Relaxed structures from a DFT study of an adatom of Sb on free-standing monolayer 1T-SnS2

They can include metastable forms and reference structures, such as a clean host or a free molecule. Learned potentials proposed many of the starting structures, and made any amorphous part.

A slab (S72SbSn36, charge +1), relaxed in HSE06:
109
Lattice="21.9573 0 0 -10.9787 19.0156 0 0 0 19" pbc="T T F"
S 1.822 1.109 7.109
S 5.493 1.073 7.148
S 3.728 4.284 7.116
S 9.132 13.645 7.116
S 12.796 13.722 7.147
S -7.33 16.909 7.121
S 10.929 16.883 7.109
S 12.81 1.049 7.222
S 9.153 1.058 7.188
S 7.347 4.236 7.173
S 10.994 4.222 7.202
S 14.65 4.219 7.227
S -1.822 7.392 7.245
S 1.822 7.398 7.23
S 5.498 7.411 7.196
S 9.159 7.389 7.19
S 12.82 7.383 7.202
S 16.475 7.397 7.223
S 7.31 10.549 7.196
S 10.984 10.535 7.173
S -3.656 10.564 7.21
S -0.002 10.566 7.226
S 3.656 10.566 7.224
S 14.638 10.56 7.188
S -5.494 13.733 7.172
S -1.83 13.734 7.204
S 1.827 13.734 7.226
S 5.483 13.739 7.229
S -3.662 16.907 7.172
S 0.002 16.9 7.21
S 3.666 16.897 7.245
S 16.458 1.031 7.25
S 20.068 1.091 7.252
S -0.008 4.199 7.291
S 18.315 4.247 7.251
S 7.338 16.923 7.291
Sn 1.967 3.257 8.518
Sn 9.142 15.684 8.518
Sn -10.968 19.009 8.451
Sn 3.664 0.001 8.565
Sn 7.318 -0.001 8.618
Sn 5.532 3.18 8.604
Sn 9.162 3.169 8.642
Sn 7.335 6.342 8.641
Sn 9.153 9.493 8.641
Sn 12.815 9.497 8.642
Sn 10.991 12.635 8.604
Sn -7.319 12.678 8.618
Sn -3.663 12.683 8.646
Sn -9.148 15.841 8.565
Sn -5.494 15.849 8.604
Sn -1.837 15.847 8.646
Sn 18.225 0.041 8.745
Sn 12.804 3.165 8.672
Sn 16.445 3.183 8.696
Sn 20.055 3.212 8.745
Sn 10.987 6.334 8.653
Sn 14.64 6.345 8.672
Sn -3.667 6.369 8.7
Sn 0.004 6.364 8.711
Sn 3.683 6.379 8.651
Sn -5.492 9.52 8.657
Sn -1.831 9.521 8.679
Sn 1.828 9.521 8.678
Sn 5.491 9.507 8.666
Sn 7.296 12.636 8.651
Sn -0.007 12.681 8.672
Sn 3.647 12.673 8.678
Sn 1.818 15.841 8.679
Sn 5.469 15.83 8.711
Sn -0.011 19.012 8.657
Sn 3.63 19.007 8.7
S 3.638 2.121 10.024
S -7.349 14.816 10.048
S 10.961 14.804 10.024
S -9.21 17.994 9.99
S -5.527 17.972 10.048
S 7.304 2.108 10.076
S 10.962 2.109 10.11
S 14.609 2.108 10.139
S 1.869 5.255 10.093
S 5.495 5.271 10.076
S 9.148 5.279 10.096
S 12.805 5.284 10.115
S 16.458 5.31 10.139
S 7.328 8.446 10.102
S -3.667 8.481 10.132
S 0.011 8.467 10.144
S 3.668 8.453 10.125
S 10.981 8.454 10.096
S 14.633 8.468 10.11
S -5.505 11.645 10.093
S -1.841 11.635 10.119
S 1.825 11.623 10.131
S 5.493 11.612 10.125
S 9.161 11.622 10.076
S 12.804 11.636 10.076
S -3.685 14.805 10.084
S -0.018 14.792 10.119
S 3.651 14.772 10.144
S 7.362 14.769 10.093
S -1.858 17.961 10.093
S 1.8 17.951 10.132
S -0.087 2.057 10.163
S 18.229 2.152 10.206
S -1.826 5.335 10.171
S 5.445 17.929 10.171
S 9.154 18.062 10.163
Sb 20.898 0.611 11.891

A slab (S72SbSn36, net moment 1 μB), relaxed in HSE06:
109
Lattice="21.9573 0 0 -10.9787 19.0156 0 0 0 19" pbc="T T F"
S 9.143 1.052 7.638
S 12.814 1.051 7.637
S 10.979 4.216 7.64
S -1.829 7.378 7.644
S 1.831 7.378 7.646
S 5.488 7.378 7.639
S 9.152 7.386 7.641
S 12.805 7.386 7.639
S 16.47 7.378 7.635
S -3.66 10.546 7.61
S 0.001 10.549 7.608
S 3.662 10.546 7.612
S 7.325 10.553 7.637
S 14.632 10.554 7.635
S -5.492 13.731 7.644
S -1.824 13.724 7.607
S 1.826 13.723 7.607
S 5.493 13.731 7.645
S -3.664 16.891 7.645
S 0 16.888 7.611
S 3.665 16.89 7.644
S 5.492 1.044 7.706
S 16.466 1.043 7.704
S 1.928 1.111 7.709
S 20.03 1.11 7.708
S 3.649 4.201 7.715
S 7.313 4.207 7.658
S 14.645 4.206 7.654
S 18.309 4.2 7.712
S 10.978 10.557 7.653
S 9.142 13.736 7.703
S 12.816 13.737 7.702
S 10.979 16.767 7.715
S 0.001 4.187 7.753
S -7.33 16.88 7.753
S 7.331 16.879 7.752
Sn 10.979 19.01 8.629
Sn 5.513 3.171 9.147
Sn 9.157 3.163 9.101
Sn 12.802 3.163 9.099
Sn 16.445 3.17 9.143
Sn 7.327 6.331 9.101
Sn 10.979 6.329 9.091
Sn 14.631 6.331 9.097
Sn -3.673 6.36 9.108
Sn 0 6.361 9.133
Sn 3.674 6.36 9.112
Sn -5.485 9.498 9.074
Sn -1.829 9.505 9.064
Sn 1.831 9.505 9.066
Sn 5.486 9.498 9.078
Sn 9.15 9.492 9.099
Sn 12.808 9.492 9.097
Sn -7.294 12.638 9.105
Sn 7.295 12.638 9.107
Sn 10.979 12.644 9.139
Sn -3.648 12.66 9.065
Sn 0.001 12.665 9.052
Sn 3.649 12.66 9.066
Sn -5.451 15.816 9.132
Sn -1.818 15.831 9.066
Sn 1.818 15.831 9.066
Sn 5.452 15.816 9.132
Sn -3.618 18.999 9.111
Sn 0 19.002 9.079
Sn 3.619 18.999 9.109
Sn -1.854 3.239 9.246
Sn 1.855 3.239 9.247
Sn -9.087 15.766 9.233
Sn 9.088 15.766 9.233
Sn -7.222 18.991 9.236
Sn 7.224 18.99 9.234
S 10.98 2.105 10.542
S 9.161 5.276 10.548
S 12.799 5.276 10.546
S 7.317 8.449 10.541
S 10.98 8.436 10.545
S 14.642 8.448 10.538
S -3.665 8.472 10.535
S 0 8.484 10.543
S 3.666 8.473 10.538
S -5.468 11.588 10.536
S -1.818 11.61 10.514
S 1.819 11.611 10.515
S 5.469 11.589 10.538
S -3.622 14.763 10.544
S 0.001 14.77 10.515
S 3.623 14.764 10.544
S -1.802 17.937 10.54
S 1.804 17.938 10.539
S 3.679 2.127 10.645
S 7.346 2.104 10.569
S 14.614 2.104 10.567
S 18.279 2.127 10.643
S 5.502 5.289 10.57
S 16.456 5.288 10.566
S -1.881 5.372 10.612
S 1.88 5.372 10.614
S 9.133 11.589 10.566
S 12.825 11.589 10.565
S -7.247 14.692 10.608
S 7.247 14.692 10.608
S 10.979 14.777 10.639
S -5.366 17.925 10.614
S 5.366 17.926 10.612
S 0 2.552 10.856
S -8.748 17.704 10.9
S 8.747 17.703 10.899
Sb 10.978 18.912 11.393

A slab (S72SbSn36, charge -1), relaxed in HSE06:
109
Lattice="21.9573 0 0 -10.9787 19.0156 0 0 0 19" pbc="T T F"
S 9.144 1.079 7.439
S 12.814 1.08 7.441
S -1.831 7.382 7.43
S 1.829 7.382 7.426
S 5.49 7.389 7.437
S 16.468 7.389 7.445
S -3.659 10.558 7.394
S -0.001 10.557 7.375
S 3.658 10.558 7.387
S 7.329 10.578 7.449
S -5.476 13.747 7.446
S -1.825 13.737 7.382
S 1.824 13.737 7.379
S 5.476 13.748 7.441
S -3.657 16.908 7.444
S 0 16.913 7.391
S 3.657 16.91 7.443
S -0.001 4.206 7.539
S 3.641 4.195 7.54
S 7.306 4.231 7.479
S 10.98 4.248 7.457
S 14.653 4.232 7.485
S 18.316 4.196 7.546
S 9.155 7.424 7.464
S 12.806 7.425 7.468
S 10.98 10.634 7.522
S 14.63 10.578 7.455
S 5.466 1.06 7.554
S 16.492 1.062 7.558
S 9.131 13.79 7.567
S 12.829 13.79 7.569
S -7.292 16.917 7.605
S 7.293 16.918 7.605
S 1.842 1.025 7.718
S 20.114 1.026 7.72
S 10.979 16.895 7.747
Sn -1.828 9.513 8.839
Sn 1.829 9.513 8.834
Sn -3.646 12.677 8.848
Sn 0 12.68 8.817
Sn 3.647 12.677 8.842
Sn -1.816 15.849 8.847
Sn 1.816 15.849 8.845
Sn 7.365 -0.001 8.918
Sn 10.979 0.004 8.868
Sn 14.594 -0.001 8.919
Sn 9.154 3.189 8.911
Sn 12.804 3.189 8.914
Sn -3.665 6.364 8.915
Sn 0 6.352 8.91
Sn 3.665 6.364 8.907
Sn 7.325 6.357 8.909
Sn 10.979 6.365 8.912
Sn 14.633 6.357 8.916
Sn -5.481 9.518 8.875
Sn 5.482 9.518 8.866
Sn 9.151 9.54 8.932
Sn 12.807 9.54 8.936
Sn -7.288 12.673 8.929
Sn 7.288 12.672 8.923
Sn 0.001 0.084 9.049
Sn 5.502 3.182 8.988
Sn 16.457 3.182 8.994
Sn 10.979 12.729 9.044
Sn -5.448 15.835 8.954
Sn 5.449 15.835 8.951
Sn -1.831 3.232 9.086
Sn 1.833 3.232 9.084
Sn -9.081 15.823 9.111
Sn 9.081 15.822 9.11
Sn -7.221 19.006 9.127
Sn 7.222 19.006 9.13
S 10.978 2.121 10.342
S -3.654 8.488 10.324
S 0.002 8.491 10.309
S 3.656 8.488 10.317
S 7.306 8.466 10.345
S -5.438 11.593 10.333
S -1.81 11.623 10.284
S 1.813 11.622 10.28
S 5.439 11.592 10.326
S -3.592 14.772 10.334
S 0.001 14.782 10.287
S 3.593 14.771 10.331
S -1.777 17.956 10.33
S 1.778 17.955 10.33
S 7.367 2.129 10.384
S 14.591 2.128 10.388
S 5.506 5.324 10.379
S 9.158 5.303 10.359
S 12.799 5.303 10.362
S 16.452 5.324 10.386
S -1.867 5.401 10.417
S 1.87 5.402 10.413
S 10.978 8.46 10.374
S 14.651 8.466 10.352
S 9.096 11.599 10.415
S 12.86 11.599 10.418
S -7.177 14.674 10.442
S 7.177 14.672 10.439
S -5.297 17.944 10.447
S 5.297 17.942 10.447
S 3.712 2.175 10.507
S 18.247 2.174 10.511
S 0.002 2.442 10.578
S 10.979 14.824 10.562
S -8.575 17.649 10.813
S 8.575 17.645 10.816
Sb 10.977 18.086 11.625

A slab (S72SbSn36, charge +2, net moment 1 μB), relaxed in rev-vdW-DF2:
109
Lattice="22.0974 0 0 -11.0487 19.1369 0 0 0 19" pbc="T T F"
S 3.771 4.299 7.178
S 7.385 4.252 7.249
S 11.033 4.253 7.245
S 14.648 4.301 7.168
S 9.21 7.441 7.243
S 5.538 7.454 7.247
S 12.882 7.456 7.245
S 7.362 10.614 7.246
S 11.059 10.616 7.249
S 9.212 13.722 7.177
S 1.81 1.055 7.315
S 5.525 1.057 7.281
S 9.208 1.054 7.28
S 12.893 1.058 7.271
S 16.613 1.055 7.304
S -0.017 4.223 7.308
S 18.443 4.223 7.305
S -1.838 7.416 7.302
S 1.841 7.441 7.273
S 16.58 7.442 7.271
S -3.678 10.631 7.296
S 0 10.63 7.293
S 3.68 10.633 7.275
S 14.74 10.636 7.28
S -5.522 13.824 7.301
S -1.84 13.821 7.301
S 1.843 13.822 7.293
S 5.526 13.822 7.272
S 12.896 13.824 7.281
S -7.385 17.022 7.314
S -3.683 17.008 7.301
S 0.003 17.007 7.295
S 3.708 17.021 7.301
S 7.383 17.041 7.307
S 11.04 17.043 7.315
S 20.261 1.061 7.444
Sn 2.014 3.286 8.609
Sn 16.406 3.287 8.596
Sn 9.21 15.75 8.608
Sn 5.582 3.194 8.739
Sn 12.838 3.194 8.73
Sn 3.719 6.423 8.735
Sn 7.38 6.384 8.738
Sn 11.04 6.384 8.736
Sn 14.702 6.423 8.73
Sn 9.21 9.554 8.738
Sn 7.346 12.706 8.734
Sn 11.074 12.706 8.739
Sn 9.21 3.189 8.755
Sn -1.835 3.264 8.785
Sn -3.698 6.417 8.782
Sn 0.023 6.418 8.785
Sn -5.522 9.583 8.771
Sn -1.838 9.58 8.785
Sn 1.846 9.583 8.768
Sn 5.528 9.567 8.752
Sn 12.892 9.567 8.755
Sn -7.35 12.748 8.777
Sn 3.673 12.748 8.768
Sn -3.676 12.759 8.789
Sn -0.001 12.759 8.785
Sn -9.179 15.91 8.796
Sn -5.51 15.939 8.795
Sn -1.838 15.941 8.789
Sn 1.833 15.939 8.785
Sn 5.503 15.909 8.784
Sn -10.98 19.098 8.792
Sn -7.318 19.132 8.796
Sn -3.666 19.129 8.777
Sn -0.011 19.129 8.77
Sn 3.642 19.132 8.781
Sn 7.305 19.096 8.784
S 11.056 2.129 10.247
S 3.682 2.158 10.218
S 14.739 2.157 10.206
S 1.87 5.297 10.213
S 5.526 5.315 10.216
S 9.211 5.321 10.23
S 12.896 5.313 10.21
S 16.55 5.294 10.206
S 3.687 8.501 10.247
S 7.373 8.501 10.23
S 11.047 8.5 10.23
S 14.733 8.498 10.247
S 5.531 11.694 10.247
S 9.209 11.694 10.215
S 7.396 14.87 10.212
S 11.021 14.87 10.218
S 7.367 2.129 10.253
S -1.839 5.316 10.278
S -3.69 8.5 10.273
S 0.013 8.502 10.273
S -5.522 11.691 10.271
S -1.837 11.693 10.277
S 1.846 11.692 10.265
S 12.889 11.693 10.252
S -7.369 14.874 10.284
S -3.678 14.882 10.282
S 0.004 14.882 10.276
S 3.693 14.875 10.273
S -9.204 18.072 10.289
S -5.517 18.082 10.284
S -1.836 18.074 10.271
S 1.843 18.083 10.273
S 5.525 18.072 10.278
S -0.046 2.099 10.437
S 18.465 2.098 10.428
S 9.208 18.129 10.436
Sb 20.253 1.065 11.832

A slab (S72SbSn36, charge +1), relaxed in rev-vdW-DF2:
109
Lattice="22.0974 0 0 -11.0487 19.1369 0 0 0 19" pbc="T T F"
S 9.204 1.068 7.6
S 12.893 1.068 7.6
S 7.362 4.251 7.613
S 11.048 4.252 7.598
S 14.735 4.25 7.611
S -1.832 7.434 7.617
S 1.833 7.434 7.618
S 5.527 7.437 7.603
S 9.206 7.442 7.6
S 12.89 7.442 7.598
S 16.571 7.437 7.601
S -3.684 10.63 7.586
S 0 10.627 7.589
S 3.685 10.63 7.588
S 7.37 10.631 7.603
S 11.048 10.635 7.612
S 14.726 10.631 7.6
S -5.527 13.832 7.614
S -1.844 13.822 7.586
S 1.845 13.822 7.588
S 5.526 13.831 7.616
S -3.694 17.007 7.613
S 0 17.013 7.584
S 3.693 17.007 7.615
S 1.962 1.133 7.656
S 5.512 1.063 7.663
S 16.585 1.063 7.662
S 20.135 1.133 7.655
S 0 4.229 7.722
S 3.677 4.242 7.665
S 18.421 4.242 7.662
S 9.212 13.83 7.662
S 12.884 13.831 7.662
S 11.048 16.871 7.654
S -7.387 17.023 7.72
S 7.384 17.022 7.718
Sn 0 -0.001 8.596
Sn 5.556 3.207 9.131
Sn 9.216 3.195 9.092
Sn 12.881 3.195 9.091
Sn 16.542 3.207 9.129
Sn -3.7 6.415 9.107
Sn 0 6.422 9.137
Sn 3.7 6.415 9.109
Sn 7.375 6.383 9.095
Sn 11.049 6.378 9.084
Sn 14.722 6.383 9.092
Sn -5.522 9.57 9.078
Sn -1.843 9.58 9.078
Sn 1.843 9.58 9.079
Sn 5.522 9.569 9.081
Sn 9.208 9.557 9.094
Sn 12.889 9.557 9.092
Sn -7.343 12.725 9.105
Sn 7.342 12.725 9.108
Sn 11.048 12.721 9.129
Sn -3.673 12.751 9.075
Sn 0 12.758 9.068
Sn 3.673 12.751 9.078
Sn -5.487 15.926 9.132
Sn -1.831 15.942 9.074
Sn 1.83 15.942 9.076
Sn 5.486 15.925 9.134
Sn -3.643 19.133 9.105
Sn 0 19.134 9.077
Sn 3.642 19.133 9.106
Sn -1.88 3.273 9.218
Sn 1.879 3.273 9.22
Sn -9.154 15.872 9.217
Sn 9.153 15.872 9.215
Sn -7.274 19.128 9.217
Sn 7.274 19.127 9.216
S 7.385 2.13 10.595
S 11.049 2.122 10.571
S 14.713 2.131 10.594
S 5.539 5.329 10.597
S 9.213 5.318 10.575
S 12.885 5.318 10.574
S 16.559 5.329 10.595
S -1.879 5.402 10.639
S 1.879 5.402 10.64
S -3.69 8.533 10.576
S 0 8.541 10.589
S 3.689 8.533 10.578
S 7.363 8.507 10.574
S 11.049 8.499 10.575
S 14.735 8.507 10.571
S -5.503 11.676 10.574
S -1.837 11.698 10.562
S 1.836 11.698 10.563
S 5.503 11.675 10.577
S 9.202 11.676 10.596
S 12.895 11.675 10.594
S -7.309 14.809 10.637
S 7.309 14.809 10.637
S -3.652 14.866 10.584
S -0.001 14.879 10.56
S 3.651 14.867 10.587
S -5.431 18.062 10.636
S -1.814 18.065 10.573
S 1.813 18.065 10.574
S 5.43 18.062 10.637
S 3.692 2.13 10.658
S 18.405 2.131 10.656
S 11.048 14.873 10.655
S 0 2.593 10.905
S -8.804 17.84 10.905
S 8.801 17.837 10.9
Sb 0 -0.001 11.416

A slab (S72SbSn36, net moment 1 μB), relaxed in rev-vdW-DF2:
109
Lattice="22.0974 0 0 -11.0487 19.1369 0 0 0 19" pbc="T T F"
S 1.951 1.135 7.646
S 9.2 1.069 7.601
S 12.897 1.069 7.6
S 20.147 1.134 7.644
S 7.364 4.244 7.616
S 14.734 4.244 7.613
S 11.048 4.254 7.603
S -1.841 7.437 7.617
S 1.842 7.436 7.619
S 5.52 7.439 7.607
S 9.213 7.445 7.605
S 12.884 7.445 7.603
S 16.577 7.439 7.603
S -3.682 10.622 7.588
S 0 10.627 7.591
S 3.684 10.621 7.59
S 7.369 10.631 7.607
S 11.049 10.63 7.617
S 14.727 10.632 7.604
S -5.529 13.831 7.616
S -1.835 13.821 7.587
S 1.835 13.821 7.588
S 5.529 13.83 7.617
S -3.689 17.006 7.614
S 0.001 17.003 7.584
S 3.689 17.006 7.614
S 5.53 1.064 7.658
S 16.568 1.065 7.656
S 0.002 4.221 7.712
S 3.678 4.244 7.665
S 18.418 4.243 7.662
S 9.2 13.834 7.664
S 12.897 13.833 7.663
S 11.048 16.872 7.659
S -7.38 17 7.713
S 7.382 17 7.712
Sn -0.001 0.003 8.599
Sn 5.553 3.203 9.134
Sn 9.216 3.194 9.097
Sn 12.882 3.194 9.095
Sn 16.544 3.203 9.131
Sn -3.698 6.411 9.109
Sn 0 6.412 9.138
Sn 3.698 6.411 9.112
Sn 7.374 6.382 9.1
Sn 11.049 6.38 9.09
Sn 14.723 6.382 9.097
Sn -5.522 9.569 9.082
Sn -1.842 9.576 9.08
Sn 1.842 9.576 9.082
Sn 5.521 9.569 9.085
Sn 9.208 9.561 9.1
Sn 12.889 9.561 9.098
Sn -7.342 12.727 9.109
Sn 7.342 12.728 9.111
Sn 11.049 12.73 9.135
Sn -3.672 12.75 9.078
Sn 0 12.756 9.07
Sn 3.672 12.75 9.08
Sn -5.487 15.927 9.134
Sn -1.83 15.941 9.077
Sn 1.83 15.942 9.077
Sn 5.487 15.927 9.135
Sn -3.642 19.132 9.106
Sn 0 19.133 9.08
Sn 3.642 19.132 9.105
Sn -1.877 3.267 9.217
Sn 1.877 3.267 9.218
Sn -9.151 15.875 9.22
Sn 9.151 15.875 9.221
Sn -7.271 19.127 9.213
Sn 7.271 19.126 9.212
S 7.389 2.128 10.598
S 11.049 2.129 10.576
S 14.71 2.128 10.596
S 5.533 5.327 10.602
S 9.22 5.316 10.581
S 12.878 5.317 10.579
S 16.564 5.326 10.598
S -1.892 5.395 10.642
S 1.891 5.395 10.644
S -3.69 8.531 10.578
S -0.001 8.545 10.592
S 3.69 8.531 10.581
S 7.363 8.514 10.58
S 11.05 8.499 10.581
S 14.734 8.514 10.577
S -5.509 11.673 10.579
S -1.83 11.693 10.565
S 1.83 11.694 10.566
S 5.509 11.673 10.581
S 9.193 11.675 10.602
S 12.905 11.674 10.601
S -7.304 14.806 10.641
S 7.306 14.806 10.641
S -3.65 14.873 10.589
S 0 14.877 10.563
S 3.649 14.874 10.589
S -5.415 18.057 10.64
S -1.819 18.064 10.577
S 1.819 18.064 10.576
S 5.415 18.059 10.639
S 3.697 2.146 10.661
S 18.398 2.146 10.659
S 11.048 14.885 10.666
S 0.001 2.574 10.885
S -8.803 17.836 10.918
S 8.803 17.836 10.913
Sb 11.053 19.09 11.416

A slab (S72SbSn36, charge -1), relaxed in rev-vdW-DF2:
109
Lattice="22.0974 0 0 -11.0487 19.1369 0 0 0 19" pbc="T T F"
S 1.962 1.106 7.111
S 11.072 16.886 7.111
S 5.544 1.068 7.244
S 20.065 1.174 7.212
S 3.745 4.293 7.22
S 9.203 13.748 7.22
S 12.896 13.803 7.244
S -7.34 16.996 7.21
S 16.52 1.046 7.278
S 9.221 1.058 7.281
S 12.864 1.064 7.294
S 11.052 4.249 7.288
S -0.032 4.269 7.313
S 7.384 4.262 7.271
S 14.708 4.267 7.288
S 18.403 4.308 7.278
S 9.205 7.444 7.285
S 12.896 7.442 7.288
S -1.824 7.455 7.307
S 1.831 7.456 7.303
S 5.535 7.456 7.289
S 16.56 7.465 7.294
S -3.679 10.634 7.298
S 0.008 10.633 7.309
S 3.677 10.636 7.31
S 7.36 10.616 7.289
S 11.05 10.612 7.27
S 14.743 10.623 7.281
S -5.496 13.808 7.266
S -1.834 13.817 7.296
S 1.845 13.814 7.309
S 5.507 13.824 7.303
S -3.657 16.994 7.266
S 0 17.007 7.298
S 3.681 16.99 7.308
S 7.336 17.031 7.313
Sn -11.023 19.123 8.431
Sn 1.945 3.22 8.638
Sn 9.233 15.844 8.638
Sn 5.553 3.183 8.739
Sn 11.069 12.737 8.739
Sn -5.522 15.947 8.738
Sn -9.191 15.95 8.698
Sn -7.36 19.122 8.698
Sn 18.338 0.053 8.755
Sn 9.211 3.185 8.772
Sn 12.879 3.188 8.782
Sn 16.539 3.209 8.771
Sn 20.172 3.23 8.755
Sn -3.694 6.407 8.791
Sn 0 6.387 8.805
Sn 3.69 6.395 8.773
Sn 7.37 6.38 8.771
Sn 11.049 6.38 8.777
Sn 14.728 6.39 8.782
Sn -5.526 9.579 8.78
Sn -1.839 9.572 8.792
Sn 1.841 9.571 8.796
Sn 5.525 9.569 8.79
Sn 9.209 9.565 8.771
Sn 12.896 9.568 8.772
Sn 7.356 12.745 8.772
Sn -7.359 12.762 8.752
Sn -3.681 12.76 8.774
Sn 0.002 12.758 8.792
Sn 3.681 12.758 8.796
Sn -1.842 15.945 8.774
Sn 1.84 15.945 8.793
Sn 5.518 15.944 8.805
Sn -3.683 19.13 8.752
Sn -0.01 19.134 8.78
Sn 3.653 19.134 8.791
S 3.707 2.111 10.195
S 7.36 2.135 10.246
S 1.857 5.307 10.242
S 5.535 5.301 10.24
S 9.226 11.694 10.24
S 12.88 11.696 10.246
S -7.386 14.897 10.219
S 7.381 14.876 10.243
S 11.074 14.872 10.195
S -9.188 18.063 10.161
S -5.545 18.086 10.219
S 11.042 2.126 10.266
S 14.693 2.138 10.272
S -0.091 2.18 10.284
S 18.358 2.16 10.288
S -1.852 5.348 10.278
S 9.2 5.318 10.258
S 12.886 5.319 10.263
S 16.544 5.344 10.272
S -3.701 8.525 10.279
S 0.011 8.508 10.288
S 3.687 8.501 10.277
S 7.376 8.5 10.263
S 11.044 8.511 10.258
S 14.729 8.512 10.266
S -5.524 11.702 10.258
S -1.849 11.702 10.275
S 1.848 11.692 10.284
S 5.531 11.694 10.277
S -3.687 14.887 10.251
S -0.01 14.888 10.275
S 3.687 14.875 10.288
S -1.847 18.071 10.259
S 1.816 18.08 10.279
S 5.492 18.068 10.278
S 9.116 18.126 10.284
Sb 21.026 0.619 11.889
